Relaxed surfaces of Ba2ScOsO6 (Fm-3m)

Miller indices refer to the conventional cell with roughly a = 8.2 Å. A slab's termination, or an adsorbate's site, needn't be the most stable one. Unless it was free, the lattice is the bulk crystal's, which may come from another functional.

A (100) slab with CO added as an adsorbate (8 Ba, 1 C, 25 O, 4 Os and 4 Sc atoms), relaxed in r2SCAN with the first 16 atoms held:
42
Lattice="5.771 5.771 0 -5.771 5.771 0 0 0 23.948" pbc="T T F"
O 2.882 2.888 6.687
O 2.882 8.657 6.688
Ba -2.89 5.772 6.888
Ba 2.881 5.772 6.888
Os 2.881 2.887 8.537
Os 2.88 8.657 8.538
O -4.264 4.348 8.625
O -1.516 4.348 8.627
O 1.507 4.348 8.626
O 4.255 4.348 8.627
O -4.264 7.196 8.624
O -1.516 7.195 8.625
O 1.507 7.195 8.625
O 4.255 7.195 8.627
Sc -0.005 5.772 8.896
Sc 5.766 5.772 8.896
Ba -0.005 2.889 10.609
O 2.88 2.889 10.613
Ba -0.006 8.656 10.607
O 2.876 8.658 10.614
Ba -2.887 5.773 10.841
O -0.004 5.773 10.831
Ba 2.877 5.771 10.837
O 0 11.536 10.834
Sc 2.876 2.89 12.553
Sc 2.879 8.656 12.554
O -1.378 1.452 12.802
O 1.366 1.464 12.811
O -1.38 4.307 12.814
O 1.367 4.315 12.817
O -1.381 7.237 12.814
O 1.37 7.231 12.825
O -1.378 10.086 12.823
O 1.368 10.083 12.824
Os -0.001 0.004 12.897
Os -0.009 5.77 12.905
Ba -0.023 2.892 14.586
Ba -0.007 8.645 14.567
O -0.005 0.023 14.755
O -0.024 5.779 14.753
C 3.524 6.46 15.622
O 3.1 5.43 15.838

A (100) slab with CO added as an adsorbate (8 Ba, 1 C, 25 O, 4 Os and 4 Sc atoms), relaxed in r2SCAN with the first 16 atoms held:
42
Lattice="5.771 5.771 0 -5.771 5.771 0 0 0 23.948" pbc="T T F"
O 2.882 2.888 6.687
O 2.882 8.657 6.688
Ba -2.89 5.772 6.888
Ba 2.881 5.772 6.888
Os 2.881 2.887 8.537
Os 2.88 8.657 8.538
O -4.264 4.348 8.625
O -1.516 4.348 8.627
O 1.507 4.348 8.626
O 4.255 4.348 8.627
O -4.264 7.196 8.624
O -1.516 7.195 8.625
O 1.507 7.195 8.625
O 4.255 7.195 8.627
Sc -0.005 5.772 8.896
Sc 5.766 5.772 8.896
Ba -0.006 2.888 10.609
O 2.879 2.889 10.613
Ba -0.007 8.656 10.607
O 2.874 8.659 10.615
Ba -2.888 5.773 10.842
O -0.002 5.772 10.832
Ba 2.877 5.772 10.837
O 0.003 11.534 10.833
Sc 2.876 2.891 12.552
Sc 2.879 8.657 12.555
O -1.377 1.452 12.795
O 1.367 1.465 12.812
O -1.38 4.307 12.814
O 1.367 4.316 12.82
O -1.38 7.237 12.813
O 1.371 7.231 12.827
O -1.378 10.086 12.822
O 1.369 10.083 12.828
Os -0.001 0.004 12.898
Os -0.009 5.771 12.906
Ba -0.025 2.89 14.584
Ba -0.008 8.646 14.567
O -0.011 0.031 14.754
O -0.025 5.781 14.754
C 3.421 6.473 15.561
O 3.029 5.429 15.761

A (100) slab with H2O added as an adsorbate (8 Ba, 2 H, 25 O, 4 Os and 4 Sc atoms), relaxed in r2SCAN with the first 16 atoms held:
43
Lattice="5.771 5.771 0 -5.771 5.771 0 0 0 23.948" pbc="T T F"
O 2.882 2.888 6.687
O 2.882 8.657 6.688
Ba -2.89 5.772 6.888
Ba 2.881 5.772 6.888
Os 2.881 2.887 8.537
Os 2.88 8.657 8.538
O -4.264 4.348 8.625
O -1.516 4.348 8.627
O 1.507 4.348 8.626
O 4.255 4.348 8.627
O -4.264 7.196 8.624
O -1.516 7.195 8.625
O 1.507 7.195 8.625
O 4.255 7.195 8.627
Sc -0.005 5.772 8.896
Sc 5.766 5.772 8.896
Ba -0.008 2.886 10.611
O 2.85 2.905 10.621
Ba -0.008 8.66 10.605
O 2.871 8.651 10.615
O 0.003 0.01 10.833
O 0.046 5.738 10.828
Ba -2.896 5.772 10.824
Ba 2.882 5.77 10.84
Sc 2.887 2.893 12.57
Sc 2.872 8.658 12.556
O -1.344 7.242 12.651
O -1.36 1.478 12.822
O -1.394 4.323 12.793
O 1.37 7.222 12.842
O -1.388 10.097 12.805
O 1.362 10.08 12.821
O 1.404 1.435 12.859
O 1.354 4.311 12.882
Os -0.02 5.784 12.879
Os 5.763 5.771 12.906
H -3.261 6.82 14.515
Ba 0.012 2.894 14.596
Ba -0.067 8.686 14.593
O -0.213 5.858 14.743
O -0.001 0 14.754
H -1.85 6.572 15.055
O -2.628 7.187 15.166

A (100) slab with H2O added as an adsorbate (8 Ba, 2 H, 25 O, 4 Os and 4 Sc atoms), relaxed in r2SCAN with the first 16 atoms held:
43
Lattice="5.771 5.771 0 -5.771 5.771 0 0 0 23.948" pbc="T T F"
O 2.882 2.888 6.687
O 2.882 8.657 6.688
Ba -2.89 5.772 6.888
Ba 2.881 5.772 6.888
Os 2.881 2.887 8.537
Os 2.88 8.657 8.538
O -4.264 4.348 8.625
O -1.516 4.348 8.627
O 1.507 4.348 8.626
O 4.255 4.348 8.627
O -4.264 7.196 8.624
O -1.516 7.195 8.625
O 1.507 7.195 8.625
O 4.255 7.195 8.627
Sc -0.005 5.772 8.896
Sc 5.766 5.772 8.896
Ba 0.016 2.866 10.62
O 2.876 2.899 10.62
Ba -0.029 8.68 10.621
O 2.876 8.652 10.622
Ba -2.918 5.798 10.828
O 0.029 5.759 10.847
Ba 2.908 5.751 10.833
O 5.755 5.764 10.814
Sc 2.879 8.656 12.566
O 1.352 1.446 12.71
Sc 2.881 2.903 12.676
O -1.358 7.193 12.722
O -1.372 1.469 12.802
O -1.381 4.346 12.827
O 1.345 4.352 12.812
Os -0.01 5.779 12.803
O -1.371 10.105 12.766
O 1.366 10.085 12.794
Os -0.001 0.009 12.866
O 1.347 7.206 12.853
Ba 0.174 2.787 14.636
Ba -0.172 8.797 14.644
O -5.729 5.794 14.731
O -0.17 5.795 14.843
H -2.912 7.436 14.881
O -2.876 8.402 14.865
H -1.128 5.731 14.958

A (100) slab (8 Ba, 24 O, 4 Os and 4 Sc atoms), relaxed in r2SCAN with the first 16 atoms held:
40
Lattice="5.771 5.771 0 -5.771 5.771 0 0 0 23.948" pbc="T T F"
O 2.882 2.888 6.687
O 2.882 8.657 6.688
Ba -2.89 5.772 6.888
Ba 2.881 5.772 6.888
Os 2.881 2.887 8.537
Os 2.88 8.657 8.538
O -4.264 4.348 8.625
O -1.516 4.348 8.627
O 1.507 4.348 8.626
O 4.255 4.348 8.627
O -4.264 7.196 8.624
O -1.516 7.195 8.625
O 1.507 7.195 8.625
O 4.255 7.195 8.627
Sc -0.005 5.772 8.896
Sc 5.766 5.772 8.896
Ba -0.005 2.888 10.604
O 2.879 2.886 10.612
Ba -0.005 8.657 10.603
O 2.879 8.657 10.612
Ba -2.89 5.773 10.841
O -0.004 5.772 10.834
Ba 2.88 5.773 10.842
O 5.767 5.772 10.834
Sc 2.881 2.888 12.549
Sc 2.882 8.658 12.55
O -1.377 1.464 12.819
O 1.369 1.462 12.819
O -1.38 4.311 12.821
O 1.369 4.31 12.821
O -1.378 7.234 12.82
O 1.369 7.234 12.822
O -1.379 10.081 12.819
O 1.369 10.081 12.82
Os -0.005 5.774 12.909
Os 5.767 5.774 12.907
Ba -0.004 2.889 14.557
Ba -0.005 8.664 14.556
O -0.006 5.774 14.759
O 5.766 5.771 14.758
